Relaxed surfaces of Cu4AlSi (P3m1)

Miller indices refer to the conventional cell with roughly a = 4.1 Å, c = 5.0 Å. A slab's termination, or an adsorbate's site, needn't be the most stable one. Unless it was free, the lattice is the bulk crystal's, which may come from another functional.

A (10-10) slab (4 Al, 16 Cu and 4 Si atoms), relaxed in r2SCAN with the first 8 atoms held:
24
Lattice="4.0715 0 0 0 5.0393 0 0 0 27.0688" pbc="T T F"
Cu 2.036 0.841 11.771
Si 2.036 3.412 11.771
Cu 0 0.085 12.947
Cu 0 2.595 12.947
Al 2.036 1.568 14.122
Cu 2.036 4.097 14.122
Cu 0 0.841 15.297
Si 0 3.412 15.297
Al 2.036 1.008 7.241
Cu 2.036 3.527 7.413
Si 0 2.445 7.975
Cu 0 4.874 8.025
Cu 2.036 2.315 9.638
Cu 2.036 4.823 9.575
Al 0 1.074 10.356
Cu 0 3.62 10.465
Cu 2.036 2.932 16.541
Cu 2.036 0.432 16.723
Cu 0 4.273 17.456
Al 0 1.761 17.56
Cu 2.036 1.797 19.068
Si 2.036 4.313 19.144
Cu 0 0.489 19.646
Cu 0 3.063 19.645

A (10-10) slab (4 Al, 16 Cu and 4 Si atoms), relaxed in r2SCAN with the first 8 atoms held:
24
Lattice="4.0715 0 0 0 5.0393 0 0 0 27.0688" pbc="T T F"
Al 0 1.568 11.771
Cu 0 4.097 11.771
Cu 2.036 0.841 12.947
Si 2.036 3.412 12.947
Cu 0 0.085 14.122
Cu 0 2.595 14.122
Al 2.036 1.568 15.297
Cu 2.036 4.097 15.297
Cu 0 2.256 7.379
Cu 0 4.73 7.364
Al 2.036 0.99 7.767
Cu 2.036 3.515 8.143
Cu 0 0.917 9.487
Si 0 3.445 9.482
Cu 2.036 2.311 10.437
Cu 2.036 4.839 10.473
Si 0 4.221 16.622
Cu 0 1.675 16.77
Cu 2.036 0.349 17.539
Cu 2.036 2.93 17.497
Cu 0 0.337 19.158
Al 0 2.862 19.154
Cu 2.036 1.68 19.748
Si 2.036 4.248 19.875

A (11-20) slab (6 Al, 24 Cu and 6 Si atoms), relaxed in r2SCAN with the first 12 atoms held:
36
Lattice="5.0393 0 0 0 7.0521 0 0 0 24.3188" pbc="T T F"
Cu 0.085 0 11.142
Cu 2.595 0 11.142
Cu 0.841 2.351 11.142
Si 3.412 2.351 11.142
Al 1.568 4.701 11.142
Cu 4.097 4.701 11.142
Al 1.568 1.175 13.177
Cu 4.097 1.175 13.177
Cu 0.085 3.526 13.177
Cu 2.595 3.526 13.177
Cu 0.841 5.877 13.177
Si 3.412 5.877 13.177
Si 3.129 2.434 6.949
Cu 0.536 2.454 6.947
Al 1.626 4.765 6.899
Cu 4.136 4.639 7.036
Cu 2.738 0.008 7.186
Cu 0.189 6.953 7.261
Al 1.616 1.402 8.96
Cu 4.146 1.4 9.057
Cu 0.268 3.741 9.114
Cu 2.78 3.684 9.133
Cu 1.399 5.988 9.147
Si 3.868 5.959 9.076
Cu 0.268 0.215 15.204
Cu 2.78 0.158 15.186
Si 3.868 2.433 15.242
Cu 1.399 2.462 15.171
Cu 4.146 4.926 15.262
Al 1.616 4.928 15.359
Cu 0.189 3.427 17.058
Cu 2.738 3.534 17.133
Cu 4.136 1.113 17.283
Al 1.626 1.239 17.42
Cu 0.536 5.98 17.372
Si 3.129 5.96 17.37

A (10-12) slab (5 Al, 20 Cu and 5 Si atoms), relaxed in r2SCAN with the first 6 atoms held:
30
Lattice="4.0715 0 0 0 8.6675 0 0 0 22.5004" pbc="T T F"
Al 2.036 2.885 11.17
Cu 0 7.224 11.177
Cu 2.036 0.111 11.33
Cu 0 1.506 11.262
Cu 0 4.439 11.322
Si 2.036 5.87 11.304
Al 2.036 0.014 6.813
Cu 0 4.158 7.117
Cu 0 1.504 7.235
Si 2.036 2.955 7.154
Cu 0 7.446 7.182
Cu 2.036 5.876 7.258
Al 0 5.784 8.976
Cu 2.036 1.418 9.072
Cu 2.036 4.368 9.22
Si 0 0.107 9.29
Cu 0 2.945 9.328
Cu 2.036 7.365 9.28
Al 0 0.033 13.246
Cu 2.036 4.4 13.205
Cu 2.036 1.592 13.303
Cu 2.036 7.269 13.329
Cu 0 5.878 13.368
Si 0 3.08 13.627
Cu 2.036 3.049 15.314
Si 2.036 0.117 15.4
Cu 0 1.405 15.35
Cu 0 7.394 15.395
Cu 0 4.546 15.511
Al 2.036 5.877 15.458

A (10-11) slab (5 Al, 20 Cu and 5 Si atoms), relaxed in r2SCAN with the first 12 atoms held:
30
Lattice="4.0715 0 0 2.0358 6.1504 0 0 0 28.2115" pbc="T T F"
Al 4.072 2.718 11.398
Cu 2.036 1.449 11.945
Cu 4.072 0.156 12.474
Cu 4.072 4.79 12.848
Si 2.036 3.556 13.419
Cu 4.072 2.212 13.913
Al 2.036 0.697 14.287
Cu 2.036 5.578 14.834
Cu 4.072 4.285 15.363
Cu 2.036 2.769 15.737
Si 4.072 1.534 16.308
Cu 2.036 0.191 16.802
Cu 2.036 2.195 7.315
Si 4.072 1.015 7.514
Cu 4.072 6.039 8.246
Al 2.036 4.6 8.38
Cu 4.072 3.217 8.482
Cu 2.036 2.221 9.695
Cu 4.072 0.625 9.958
Si 4.072 5.509 10.551
Cu 2.036 4.259 11.079
Al 2.036 4.851 17.239
Cu 2.036 2.338 18.064
Cu 4.072 3.83 18.117
Cu 4.072 0.914 18.496
Cu 2.036 3.875 19.918
Cu 2.036 1.237 20.243
Si 4.072 5.058 20.338
Al 4.072 2.527 20.437
Cu 4.072 0.007 20.765
